Relaxed structures from a DFT study of the reaction GeH3SiH3(g) → GeH2SiH3* + H* (dissociative adsorption) at two neighbouring rebonded atoms at a step's foot (bare Si and bare Si) on otherwise H-covered Si(001)-2×1 with rebonded SB steps

They can include metastable forms and reference structures, such as a clean host or a free molecule. Learned potentials proposed many of the starting structures, and made any amorphous part.

A slab (GeH96Si205), relaxed in r2SCAN+rVV10 with the first 128 atoms held:
302
Lattice="15.3748 0 0 0 30.7495 0 0 0 25" pbc="T T F"
H 1.922 0.789 6
H 5.766 0.789 6
H 9.609 0.789 6
H 13.453 0.789 6
H 1.922 3.055 6
H 5.766 3.055 6
H 9.609 3.055 6
H 13.453 3.055 6
H 1.922 4.633 6
H 5.766 4.633 6
H 9.609 4.633 6
H 13.453 4.633 6
H 1.922 6.899 6
H 5.766 6.899 6
H 9.609 6.899 6
H 13.453 6.899 6
H 1.922 8.476 6
H 5.766 8.476 6
H 9.609 8.476 6
H 13.453 8.476 6
H 1.922 10.742 6
H 5.766 10.742 6
H 9.609 10.742 6
H 13.453 10.742 6
H 1.922 12.32 6
H 5.766 12.32 6
H 9.609 12.32 6
H 13.453 12.32 6
H 1.922 14.586 6
H 5.766 14.586 6
H 9.609 14.586 6
H 13.453 14.586 6
H 1.922 16.164 6
H 5.766 16.164 6
H 9.609 16.164 6
H 13.453 16.164 6
H 1.922 18.43 6
H 5.766 18.43 6
H 9.609 18.43 6
H 13.453 18.43 6
H 1.922 20.007 6
H 5.766 20.007 6
H 9.609 20.007 6
H 13.453 20.007 6
H 1.922 22.273 6
H 5.766 22.273 6
H 9.609 22.273 6
H 13.453 22.273 6
H 1.922 23.851 6
H 5.766 23.851 6
H 9.609 23.851 6
H 13.453 23.851 6
H 1.922 26.117 6
H 5.766 26.117 6
H 9.609 26.117 6
H 13.453 26.117 6
H 1.922 27.695 6
H 5.766 27.695 6
H 9.609 27.695 6
H 13.453 27.695 6
H 1.922 29.961 6
H 5.766 29.961 6
H 9.609 29.961 6
H 13.453 29.961 6
Si 1.922 1.922 6.968
Si 5.766 1.922 6.968
Si 9.609 1.922 6.968
Si 13.453 1.922 6.968
Si 1.922 5.766 6.968
Si 5.766 5.766 6.968
Si 9.609 5.766 6.968
Si 13.453 5.766 6.968
Si 1.922 9.609 6.968
Si 5.766 9.609 6.968
Si 9.609 9.609 6.968
Si 13.453 9.609 6.968
Si 1.922 13.453 6.968
Si 5.766 13.453 6.968
Si 9.609 13.453 6.968
Si 13.453 13.453 6.968
Si 1.922 17.297 6.968
Si 5.766 17.297 6.968
Si 9.609 17.297 6.968
Si 13.453 17.297 6.968
Si 1.922 21.14 6.968
Si 5.766 21.14 6.968
Si 9.609 21.14 6.968
Si 13.453 21.14 6.968
Si 1.922 24.984 6.968
Si 5.766 24.984 6.968
Si 9.609 24.984 6.968
Si 13.453 24.984 6.968
Si 1.922 28.828 6.968
Si 5.766 28.828 6.968
Si 9.609 28.828 6.968
Si 13.453 28.828 6.968
Si 0 1.922 8.327
Si 3.844 1.922 8.327
Si 7.687 1.922 8.327
Si 11.531 1.922 8.327
Si 0 5.766 8.327
Si 3.844 5.766 8.327
Si 7.687 5.766 8.327
Si 11.531 5.766 8.327
Si 0 9.609 8.327
Si 3.844 9.609 8.327
Si 7.687 9.609 8.327
Si 11.531 9.609 8.327
Si 0 13.453 8.327
Si 3.844 13.453 8.327
Si 7.687 13.453 8.327
Si 11.531 13.453 8.327
Si 0 17.297 8.327
Si 3.844 17.297 8.327
Si 7.687 17.297 8.327
Si 11.531 17.297 8.327
Si 0 21.14 8.327
Si 3.844 21.14 8.327
Si 7.687 21.14 8.327
Si 11.531 21.14 8.327
Si 0 24.984 8.327
Si 3.844 24.984 8.327
Si 7.687 24.984 8.327
Si 11.531 24.984 8.327
Si 0 28.828 8.327
Si 3.844 28.828 8.327
Si 7.687 28.828 8.327
Si 11.531 28.828 8.327
Si 0 3.844 9.629
Si 3.843 3.844 9.63
Si 7.69 3.844 9.63
Si 11.533 3.844 9.629
Si 3.857 11.523 9.62
Si 7.673 11.529 9.612
Si 11.562 11.527 9.615
Si 15.343 11.525 9.621
Si 3.863 26.91 9.616
Si 7.668 26.911 9.616
Si 11.551 26.91 9.615
Si 15.355 26.91 9.615
Si 3.863 15.381 9.668
Si 7.664 15.381 9.667
Si 11.56 15.382 9.668
Si 15.346 15.38 9.669
Si 3.876 19.218 9.711
Si 7.655 19.218 9.711
Si 11.565 19.219 9.71
Si 15.342 19.218 9.71
Si 3.868 23.056 9.669
Si 7.663 23.056 9.669
Si 11.556 23.057 9.669
Si 15.35 23.056 9.668
Si 3.838 7.717 9.792
Si 7.692 7.717 9.791
Si 11.542 7.715 9.793
Si 15.362 7.721 9.801
Si -0.001 30.718 9.793
Si 3.846 30.719 9.795
Si 7.685 30.719 9.794
Si 11.533 30.719 9.794
Si 1.921 3.843 10.945
Si 5.766 3.84 10.942
Si 9.612 3.845 10.946
Si 13.454 3.845 10.945
Si 1.913 11.495 10.87
Si 9.614 11.511 10.859
Si 9.612 15.389 10.948
Si 1.922 26.939 10.869
Si 9.609 26.94 10.869
Si 5.774 11.584 10.958
Si 13.446 11.561 10.981
Si 1.917 15.378 10.954
Si 1.921 19.217 11.006
Si 9.61 19.221 11.006
Si 1.922 23.055 10.953
Si 9.609 23.057 10.953
Si 5.765 26.857 10.958
Si 13.453 26.856 10.957
Si 5.764 15.435 11.066
Si 13.452 15.416 11.079
Si 5.765 23.009 11.073
Si 13.453 23.008 11.073
Si 1.917 7.759 11.235
Si 5.766 7.76 11.23
Si 9.617 7.762 11.224
Si 5.766 19.219 11.174
Si 13.453 19.216 11.173
Si 1.922 30.678 11.234
Si 5.766 30.658 11.245
Si 9.609 30.677 11.232
Si 13.455 30.656 11.243
Si 13.446 7.804 11.267
Si 1.909 13.391 12.163
Si 9.64 13.406 12.154
Si 1.922 25.042 12.161
Si 9.609 25.044 12.161
Si 5.751 13.479 12.334
Si 13.433 13.46 12.348
Si 1.919 17.267 12.304
Si 9.614 17.273 12.303
Si 1.921 21.167 12.304
Si 9.61 21.169 12.304
Si 5.765 24.966 12.338
Si 13.453 24.966 12.338
Si 1.922 2.009 12.428
Si 5.766 2.002 12.427
Si 9.61 2.007 12.426
Si 13.457 2 12.422
Si 1.92 5.678 12.428
Si 5.764 5.678 12.426
Si 9.617 5.683 12.429
Si 13.455 5.691 12.421
Si 1.902 9.848 12.528
Si 9.745 9.85 12.498
Si 1.922 28.587 12.525
Si 9.609 28.588 12.525
Si 5.736 9.851 12.557
Si 13.363 9.893 12.613
Si 5.764 17.273 12.558
Si 13.452 17.269 12.552
Si 5.765 21.164 12.556
Si 13.453 21.163 12.555
Si 5.766 28.557 12.559
Si 13.453 28.557 12.559
Si 7.771 10.7 13.469
Si 7.757 13.192 13.532
Si 3.845 2.636 13.642
Si 7.688 2.638 13.641
Si 11.536 2.627 13.636
Si 15.373 2.638 13.641
Si 3.843 5.047 13.641
Si 7.69 5.05 13.636
Si 11.542 5.034 13.635
Si 15.371 5.049 13.64
Si 0.049 13.122 13.569
Si 3.772 13.14 13.567
Si 11.463 13.078 13.59
Si 0.062 25.303 13.567
Si 3.781 25.303 13.567
Si 7.75 25.303 13.567
Si 11.469 25.304 13.567
Si 3.803 10.645 13.739
Si 15.364 10.618 13.737
Si 0.024 27.801 13.736
Si 3.82 27.801 13.736
Si 7.711 27.802 13.736
Si 11.507 27.802 13.736
Si 0.112 17.178 13.803
Si 3.725 17.181 13.804
Si 7.805 17.187 13.801
Si 11.418 17.178 13.805
Si 0.115 21.255 13.803
Si 3.727 21.256 13.803
Si 7.804 21.258 13.803
Si 11.416 21.256 13.803
Si 11.476 10.544 14.021
H 9.959 7.647 14.717
Si 10.844 15.05 14.882
Si 0.702 15.06 14.897
Si 3.124 15.07 14.903
Si 8.426 15.085 14.907
Si 0.711 23.369 14.9
Si 3.132 23.369 14.9
Si 8.399 23.371 14.901
Si 10.821 23.37 14.9
H -0.001 2.111 15.038
H 3.845 2.112 15.04
H 7.689 2.119 15.041
H 11.534 2.107 15.036
H 11.551 5.536 15.044
H 3.847 5.575 15.039
H 7.682 5.578 15.035
H 15.373 5.574 15.039
Si 0.712 19.216 14.979
Si 3.127 19.218 14.981
Si 8.406 19.222 14.981
Si 10.821 19.217 14.979
H 3.811 10.146 15.146
H 7.965 10.17 15.079
H 0.04 28.293 15.145
H 3.803 28.293 15.146
H 7.727 28.294 15.146
H 11.491 28.294 15.145
H 0.049 10.144 15.152
Si 10.075 7.977 16.155
H 0.224 15.069 16.313
H 3.613 15.066 16.315
H 7.918 15.059 16.312
H 11.309 15.072 16.303
H 0.226 23.369 16.313
H 3.617 23.369 16.313
H 7.914 23.371 16.314
H 11.305 23.371 16.313
H 0.219 19.218 16.39
H 3.622 19.218 16.39
H 7.909 19.22 16.39
H 11.312 19.221 16.389
Ge 8.72 9.878 16.523
H 11.459 8.281 16.571
H 9.336 11.22 16.879
H 9.515 6.852 16.951
H 7.423 9.68 17.31

A slab (GeH96Si205), relaxed in r2SCAN+rVV10 with the first 128 atoms held:
302
Lattice="15.3748 0 0 0 30.7495 0 0 0 25" pbc="T T F"
H 1.922 0.789 6
H 5.766 0.789 6
H 9.609 0.789 6
H 13.453 0.789 6
H 1.922 3.055 6
H 5.766 3.055 6
H 9.609 3.055 6
H 13.453 3.055 6
H 1.922 4.633 6
H 5.766 4.633 6
H 9.609 4.633 6
H 13.453 4.633 6
H 1.922 6.899 6
H 5.766 6.899 6
H 9.609 6.899 6
H 13.453 6.899 6
H 1.922 8.476 6
H 5.766 8.476 6
H 9.609 8.476 6
H 13.453 8.476 6
H 1.922 10.742 6
H 5.766 10.742 6
H 9.609 10.742 6
H 13.453 10.742 6
H 1.922 12.32 6
H 5.766 12.32 6
H 9.609 12.32 6
H 13.453 12.32 6
H 1.922 14.586 6
H 5.766 14.586 6
H 9.609 14.586 6
H 13.453 14.586 6
H 1.922 16.164 6
H 5.766 16.164 6
H 9.609 16.164 6
H 13.453 16.164 6
H 1.922 18.43 6
H 5.766 18.43 6
H 9.609 18.43 6
H 13.453 18.43 6
H 1.922 20.007 6
H 5.766 20.007 6
H 9.609 20.007 6
H 13.453 20.007 6
H 1.922 22.273 6
H 5.766 22.273 6
H 9.609 22.273 6
H 13.453 22.273 6
H 1.922 23.851 6
H 5.766 23.851 6
H 9.609 23.851 6
H 13.453 23.851 6
H 1.922 26.117 6
H 5.766 26.117 6
H 9.609 26.117 6
H 13.453 26.117 6
H 1.922 27.695 6
H 5.766 27.695 6
H 9.609 27.695 6
H 13.453 27.695 6
H 1.922 29.961 6
H 5.766 29.961 6
H 9.609 29.961 6
H 13.453 29.961 6
Si 1.922 1.922 6.968
Si 5.766 1.922 6.968
Si 9.609 1.922 6.968
Si 13.453 1.922 6.968
Si 1.922 5.766 6.968
Si 5.766 5.766 6.968
Si 9.609 5.766 6.968
Si 13.453 5.766 6.968
Si 1.922 9.609 6.968
Si 5.766 9.609 6.968
Si 9.609 9.609 6.968
Si 13.453 9.609 6.968
Si 1.922 13.453 6.968
Si 5.766 13.453 6.968
Si 9.609 13.453 6.968
Si 13.453 13.453 6.968
Si 1.922 17.297 6.968
Si 5.766 17.297 6.968
Si 9.609 17.297 6.968
Si 13.453 17.297 6.968
Si 1.922 21.14 6.968
Si 5.766 21.14 6.968
Si 9.609 21.14 6.968
Si 13.453 21.14 6.968
Si 1.922 24.984 6.968
Si 5.766 24.984 6.968
Si 9.609 24.984 6.968
Si 13.453 24.984 6.968
Si 1.922 28.828 6.968
Si 5.766 28.828 6.968
Si 9.609 28.828 6.968
Si 13.453 28.828 6.968
Si 0 1.922 8.327
Si 3.844 1.922 8.327
Si 7.687 1.922 8.327
Si 11.531 1.922 8.327
Si 0 5.766 8.327
Si 3.844 5.766 8.327
Si 7.687 5.766 8.327
Si 11.531 5.766 8.327
Si 0 9.609 8.327
Si 3.844 9.609 8.327
Si 7.687 9.609 8.327
Si 11.531 9.609 8.327
Si 0 13.453 8.327
Si 3.844 13.453 8.327
Si 7.687 13.453 8.327
Si 11.531 13.453 8.327
Si 0 17.297 8.327
Si 3.844 17.297 8.327
Si 7.687 17.297 8.327
Si 11.531 17.297 8.327
Si 0 21.14 8.327
Si 3.844 21.14 8.327
Si 7.687 21.14 8.327
Si 11.531 21.14 8.327
Si 0 24.984 8.327
Si 3.844 24.984 8.327
Si 7.687 24.984 8.327
Si 11.531 24.984 8.327
Si 0 28.828 8.327
Si 3.844 28.828 8.327
Si 7.687 28.828 8.327
Si 11.531 28.828 8.327
Si -0.001 3.844 9.63
Si 3.843 3.844 9.63
Si 7.688 3.844 9.631
Si 11.53 3.844 9.631
Si 3.862 11.527 9.614
Si 7.67 11.525 9.619
Si 11.549 11.525 9.619
Si 15.357 11.527 9.613
Si 3.863 26.911 9.616
Si 7.668 26.911 9.616
Si 11.551 26.911 9.616
Si 15.355 26.911 9.616
Si 3.867 15.381 9.667
Si 7.661 15.381 9.668
Si 11.557 15.381 9.668
Si 15.351 15.381 9.667
Si 3.877 19.218 9.711
Si 7.654 19.218 9.711
Si 11.564 19.218 9.711
Si 15.342 19.218 9.711
Si 3.868 23.056 9.669
Si 7.662 23.057 9.669
Si 11.556 23.057 9.669
Si 15.35 23.056 9.669
Si -0.001 7.717 9.794
Si 3.844 7.717 9.793
Si 7.686 7.717 9.795
Si 11.533 7.717 9.794
Si 3.845 30.719 9.794
Si 7.685 30.719 9.794
Si 11.533 30.719 9.794
Si 15.373 30.719 9.794
Si 1.921 3.843 10.944
Si 5.765 3.842 10.944
Si 9.608 3.845 10.948
Si 13.452 3.843 10.945
Si 1.922 11.497 10.867
Si 9.61 11.497 10.883
Si 9.609 15.389 10.95
Si 1.922 26.94 10.869
Si 9.609 26.94 10.869
Si 5.766 11.58 10.957
Si 13.453 11.579 10.956
Si 1.922 15.381 10.953
Si 1.922 19.218 11.006
Si 9.609 19.22 11.007
Si 1.922 23.056 10.953
Si 9.609 23.057 10.953
Si 5.765 26.857 10.958
Si 13.453 26.857 10.958
Si 5.763 15.431 11.071
Si 13.455 15.431 11.071
Si 5.765 23.009 11.073
Si 13.453 23.009 11.073
Si 1.922 7.756 11.234
Si 5.765 7.772 11.241
Si 9.61 7.752 11.236
Si 13.453 7.772 11.242
Si 5.766 19.219 11.174
Si 13.453 19.219 11.174
Si 1.922 30.679 11.234
Si 5.765 30.658 11.245
Si 9.608 30.678 11.233
Si 13.453 30.658 11.244
Si 1.922 13.393 12.16
Si 9.608 13.405 12.159
Si 1.922 25.043 12.161
Si 9.609 25.043 12.161
Si 5.758 13.473 12.334
Si 13.46 13.472 12.334
Si 1.922 17.269 12.304
Si 9.609 17.271 12.307
Si 1.922 21.168 12.304
Si 9.609 21.169 12.304
Si 5.765 24.966 12.338
Si 13.453 24.966 12.338
Si 1.922 2.009 12.428
Si 5.765 2.002 12.426
Si 9.608 2.008 12.428
Si 13.454 2.001 12.425
Si 1.921 5.676 12.429
Si 5.765 5.681 12.427
Si 9.608 5.676 12.439
Si 13.452 5.682 12.43
Si 1.922 9.848 12.523
Si 9.611 9.831 12.536
Si 1.922 28.588 12.525
Si 9.609 28.588 12.525
Si 5.758 9.868 12.551
Si 13.459 9.87 12.552
Si 5.765 17.273 12.557
Si 13.453 17.273 12.557
Si 5.765 21.165 12.556
Si 13.453 21.165 12.556
Si 5.765 28.557 12.559
Si 13.453 28.557 12.559
Si 3.845 2.637 13.641
Si 7.684 2.635 13.642
Si 11.533 2.631 13.639
Si 15.373 2.636 13.641
Si -0.001 5.048 13.643
Si 3.845 5.048 13.642
Si 7.682 5.046 13.647
Si 11.533 5.04 13.646
Si 0.064 13.132 13.568
Si 3.78 13.132 13.568
Si 7.745 13.149 13.556
Si 11.472 13.152 13.555
Si 0.062 25.303 13.567
Si 3.781 25.303 13.567
Si 7.75 25.303 13.567
Si 11.469 25.304 13.567
Si 0.025 10.632 13.734
Si 3.819 10.632 13.734
Si 7.704 10.653 13.681
Si 11.516 10.657 13.686
Si 0.024 27.802 13.736
Si 3.82 27.802 13.736
Si 7.711 27.802 13.736
Si 11.507 27.802 13.736
Si 0.116 17.18 13.804
Si 3.728 17.18 13.804
Si 7.802 17.182 13.806
Si 11.416 17.182 13.806
Si 0.116 21.256 13.804
Si 3.728 21.256 13.804
Si 7.803 21.257 13.804
Si 11.416 21.257 13.804
H 9.438 7.869 14.858
Si 0.711 15.066 14.901
Si 3.132 15.066 14.901
Si 8.399 15.067 14.904
Si 10.82 15.069 14.904
Si 0.712 23.369 14.9
Si 3.132 23.369 14.9
Si 8.399 23.37 14.901
Si 10.819 23.371 14.901
H 0 2.109 15.039
H 3.844 2.11 15.039
H 7.684 2.106 15.039
H 11.533 2.104 15.037
H 11.536 5.549 15.049
H 0.001 5.573 15.041
H 3.844 5.574 15.039
H 7.675 5.569 15.046
Si 0.714 19.218 14.981
Si 3.129 19.218 14.981
Si 8.402 19.22 14.982
Si 10.816 19.221 14.982
H 0.039 10.141 15.144
H 3.805 10.139 15.143
H 0.039 28.293 15.146
H 3.804 28.293 15.146
H 7.727 28.293 15.146
H 11.492 28.294 15.146
H 9.614 11.386 16.071
H 11.447 8.064 16.293
Ge 9.926 8.176 16.274
H 0.227 15.066 16.314
H 3.616 15.066 16.314
H 7.914 15.06 16.317
H 11.305 15.061 16.318
H 0.227 23.369 16.314
H 3.616 23.369 16.314
H 7.914 23.37 16.314
H 11.304 23.37 16.314
H 0.221 19.218 16.391
H 3.622 19.218 16.391
H 7.908 19.221 16.392
H 11.31 19.221 16.392
Si 9.223 10.311 17.022
H 9.369 7.096 17.201
H 7.754 10.346 17.229
H 9.891 10.58 18.323

A slab (GeH96Si205), relaxed in r2SCAN+rVV10 with the first 128 atoms held:
302
Lattice="15.3748 0 0 0 30.7495 0 0 0 25" pbc="T T F"
H 1.922 0.789 6
H 5.766 0.789 6
H 9.609 0.789 6
H 13.453 0.789 6
H 1.922 3.055 6
H 5.766 3.055 6
H 9.609 3.055 6
H 13.453 3.055 6
H 1.922 4.633 6
H 5.766 4.633 6
H 9.609 4.633 6
H 13.453 4.633 6
H 1.922 6.899 6
H 5.766 6.899 6
H 9.609 6.899 6
H 13.453 6.899 6
H 1.922 8.476 6
H 5.766 8.476 6
H 9.609 8.476 6
H 13.453 8.476 6
H 1.922 10.742 6
H 5.766 10.742 6
H 9.609 10.742 6
H 13.453 10.742 6
H 1.922 12.32 6
H 5.766 12.32 6
H 9.609 12.32 6
H 13.453 12.32 6
H 1.922 14.586 6
H 5.766 14.586 6
H 9.609 14.586 6
H 13.453 14.586 6
H 1.922 16.164 6
H 5.766 16.164 6
H 9.609 16.164 6
H 13.453 16.164 6
H 1.922 18.43 6
H 5.766 18.43 6
H 9.609 18.43 6
H 13.453 18.43 6
H 1.922 20.007 6
H 5.766 20.007 6
H 9.609 20.007 6
H 13.453 20.007 6
H 1.922 22.273 6
H 5.766 22.273 6
H 9.609 22.273 6
H 13.453 22.273 6
H 1.922 23.851 6
H 5.766 23.851 6
H 9.609 23.851 6
H 13.453 23.851 6
H 1.922 26.117 6
H 5.766 26.117 6
H 9.609 26.117 6
H 13.453 26.117 6
H 1.922 27.695 6
H 5.766 27.695 6
H 9.609 27.695 6
H 13.453 27.695 6
H 1.922 29.961 6
H 5.766 29.961 6
H 9.609 29.961 6
H 13.453 29.961 6
Si 1.922 1.922 6.968
Si 5.766 1.922 6.968
Si 9.609 1.922 6.968
Si 13.453 1.922 6.968
Si 1.922 5.766 6.968
Si 5.766 5.766 6.968
Si 9.609 5.766 6.968
Si 13.453 5.766 6.968
Si 1.922 9.609 6.968
Si 5.766 9.609 6.968
Si 9.609 9.609 6.968
Si 13.453 9.609 6.968
Si 1.922 13.453 6.968
Si 5.766 13.453 6.968
Si 9.609 13.453 6.968
Si 13.453 13.453 6.968
Si 1.922 17.297 6.968
Si 5.766 17.297 6.968
Si 9.609 17.297 6.968
Si 13.453 17.297 6.968
Si 1.922 21.14 6.968
Si 5.766 21.14 6.968
Si 9.609 21.14 6.968
Si 13.453 21.14 6.968
Si 1.922 24.984 6.968
Si 5.766 24.984 6.968
Si 9.609 24.984 6.968
Si 13.453 24.984 6.968
Si 1.922 28.828 6.968
Si 5.766 28.828 6.968
Si 9.609 28.828 6.968
Si 13.453 28.828 6.968
Si 0 1.922 8.327
Si 3.844 1.922 8.327
Si 7.687 1.922 8.327
Si 11.531 1.922 8.327
Si 0 5.766 8.327
Si 3.844 5.766 8.327
Si 7.687 5.766 8.327
Si 11.531 5.766 8.327
Si 0 9.609 8.327
Si 3.844 9.609 8.327
Si 7.687 9.609 8.327
Si 11.531 9.609 8.327
Si 0 13.453 8.327
Si 3.844 13.453 8.327
Si 7.687 13.453 8.327
Si 11.531 13.453 8.327
Si 0 17.297 8.327
Si 3.844 17.297 8.327
Si 7.687 17.297 8.327
Si 11.531 17.297 8.327
Si 0 21.14 8.327
Si 3.844 21.14 8.327
Si 7.687 21.14 8.327
Si 11.531 21.14 8.327
Si 0 24.984 8.327
Si 3.844 24.984 8.327
Si 7.687 24.984 8.327
Si 11.531 24.984 8.327
Si 0 28.828 8.327
Si 3.844 28.828 8.327
Si 7.687 28.828 8.327
Si 11.531 28.828 8.327
Si 3.841 3.844 9.63
Si 7.688 3.844 9.631
Si 11.532 3.844 9.629
Si 15.372 3.844 9.629
Si 3.857 11.524 9.618
Si 7.68 11.529 9.613
Si 11.565 11.528 9.615
Si 15.343 11.527 9.619
Si 3.863 26.91 9.616
Si 7.668 26.911 9.616
Si 11.551 26.911 9.615
Si 15.355 26.911 9.615
Si 3.865 15.38 9.669
Si 7.666 15.38 9.668
Si 11.56 15.381 9.67
Si 15.345 15.38 9.669
Si 3.876 19.218 9.711
Si 7.656 19.218 9.711
Si 11.565 19.219 9.71
Si 15.342 19.218 9.71
Si 3.869 23.056 9.669
Si 7.663 23.056 9.669
Si 11.556 23.057 9.668
Si 15.35 23.056 9.668
Si 3.837 7.716 9.79
Si 7.694 7.718 9.792
Si 11.544 7.715 9.793
Si 15.362 7.72 9.8
Si 3.845 30.719 9.794
Si 7.686 30.719 9.794
Si 11.533 30.719 9.794
Si 15.371 30.719 9.793
Si 1.918 3.842 10.943
Si 5.764 3.84 10.944
Si 9.61 3.846 10.944
Si 13.451 3.848 10.947
Si 1.914 11.496 10.868
Si 9.62 11.502 10.865
Si 1.922 26.939 10.869
Si 9.609 26.94 10.869
Si 5.775 11.586 10.951
Si 13.45 11.562 10.978
Si 1.917 15.379 10.952
Si 9.612 15.382 10.954
Si 1.921 19.217 11.006
Si 9.611 19.219 11.005
Si 1.922 23.055 10.953
Si 9.61 23.056 10.953
Si 5.766 26.856 10.957
Si 13.453 26.857 10.958
Si 5.767 15.435 11.068
Si 13.452 15.414 11.081
Si 5.766 23.008 11.073
Si 13.453 23.008 11.072
Si 1.917 7.759 11.233
Si 5.764 7.759 11.227
Si 9.619 7.768 11.226
Si 5.766 19.219 11.174
Si 13.454 19.216 11.173
Si 1.92 30.676 11.233
Si 5.766 30.655 11.243
Si 9.61 30.678 11.234
Si 13.452 30.66 11.245
Si 13.449 7.808 11.265
Si 1.907 13.392 12.161
Si 9.649 13.396 12.163
Si 1.922 25.042 12.161
Si 9.61 25.043 12.161
Si 5.753 13.476 12.334
Si 13.43 13.457 12.349
Si 1.92 17.267 12.303
Si 9.616 17.271 12.304
Si 1.922 21.167 12.304
Si 9.611 21.168 12.303
Si 5.766 24.966 12.338
Si 13.453 24.966 12.337
Si 1.916 2.006 12.425
Si 5.764 1.998 12.425
Si 9.612 2.01 12.427
Si 13.451 2.005 12.425
Si 1.915 5.677 12.426
Si 5.759 5.679 12.431
Si 9.616 5.687 12.423
Si 13.451 5.696 12.421
Si 1.903 9.849 12.526
Si 9.775 9.849 12.514
Si 5.739 9.852 12.542
Si 1.921 28.587 12.525
Si 9.609 28.588 12.525
Si 13.361 9.897 12.608
Si 5.766 17.273 12.559
Si 13.452 17.269 12.552
Si 5.766 21.164 12.557
Si 13.453 21.163 12.554
Si 5.765 28.556 12.56
Si 13.453 28.558 12.559
Si 7.777 10.693 13.445
Si 7.759 13.199 13.538
Si 3.841 2.626 13.637
Si 7.686 2.633 13.638
Si 11.533 2.641 13.643
Si 15.37 2.639 13.641
Si 3.834 5.035 13.638
Si 7.691 5.044 13.627
Si 11.536 5.053 13.641
Si 15.366 5.05 13.639
Si 0.049 13.121 13.567
Si 3.771 13.143 13.563
Si 11.468 13.061 13.603
Si 0.062 25.302 13.567
Si 3.781 25.302 13.567
Si 7.75 25.303 13.567
Si 11.469 25.303 13.567
Si 15.364 10.616 13.733
Si 3.807 10.651 13.728
Si 0.023 27.801 13.736
Si 3.819 27.801 13.736
Si 7.711 27.801 13.736
Si 11.508 27.802 13.736
Si 0.113 17.178 13.803
Si 3.726 17.181 13.803
Si 7.808 17.189 13.801
Si 11.421 17.176 13.806
Si 0.115 21.255 13.803
Si 3.728 21.256 13.804
Si 7.804 21.258 13.803
Si 11.417 21.256 13.803
Si 11.501 10.513 14.073
Si 10.852 15.047 14.881
Si 0.702 15.059 14.896
Si 3.123 15.072 14.902
Si 8.433 15.092 14.91
Si 0.711 23.368 14.9
Si 3.132 23.369 14.9
Si 8.4 23.37 14.9
Si 10.821 23.369 14.9
H -0.001 2.113 15.039
H 3.841 2.104 15.037
H 7.686 2.12 15.041
H 11.529 2.114 15.04
H 3.827 5.546 15.043
H 0 5.575 15.038
H 7.692 5.562 15.033
H 11.527 5.579 15.04
H 5.453 7.668 14.957
Si 0.713 19.216 14.979
Si 3.127 19.219 14.98
Si 8.408 19.223 14.982
Si 10.823 19.217 14.978
H 0.05 10.141 15.149
H 3.817 10.157 15.137
H 7.869 10.217 15.122
H 0.04 28.293 15.146
H 3.804 28.293 15.146
H 7.727 28.293 15.146
H 11.492 28.294 15.146
H 9.166 8.08 15.152
Ge 8.18 8.865 16
Si 6.03 7.915 16.299
H 0.226 15.069 16.312
H 3.613 15.065 16.314
H 7.921 15.064 16.313
H 11.311 15.077 16.304
H 0.227 23.369 16.313
H 3.616 23.369 16.314
H 7.916 23.37 16.314
H 11.305 23.37 16.313
H 0.221 19.218 16.39
H 3.621 19.218 16.39
H 7.912 19.221 16.391
H 11.313 19.222 16.39
H 6.183 6.648 17.05
H 5.2 8.875 17.063
H 8.853 9.464 17.227
